Relaxed structures: bilayer ZrSiTe

The layers stand free in vacuum.

The bilayer (4 Si, 4 Te and 4 Zr atoms), relaxed in r2SCAN+rVV10:
12
Lattice="3.6746 0 0 0 3.6746 0 0 0 32.4" pbc="T T F"
Te 1.837 0 7.723
Zr 0 1.837 9.106
Si 0 0 11.235
Si 1.837 1.837 11.235
Zr 1.837 0 13.368
Te 0 1.837 14.717
Te 1.837 0 17.683
Zr 0 1.837 19.032
Si 0 0 21.165
Si 1.837 1.837 21.165
Zr 1.837 0 23.294
Te 0 1.837 24.677

One layer alone (2 Si, 2 Te and 2 Zr atoms), relaxed in r2SCAN+rVV10:
6
Lattice="3.6746 0 0 0 3.6746 0 0 0 32.4" pbc="T T F"
Te 1.837 0 17.658
Zr 0 1.837 19.038
Si 0 0 21.17
Si 1.837 1.837 21.17
Zr 1.837 0 23.301
Te 0 1.837 24.681
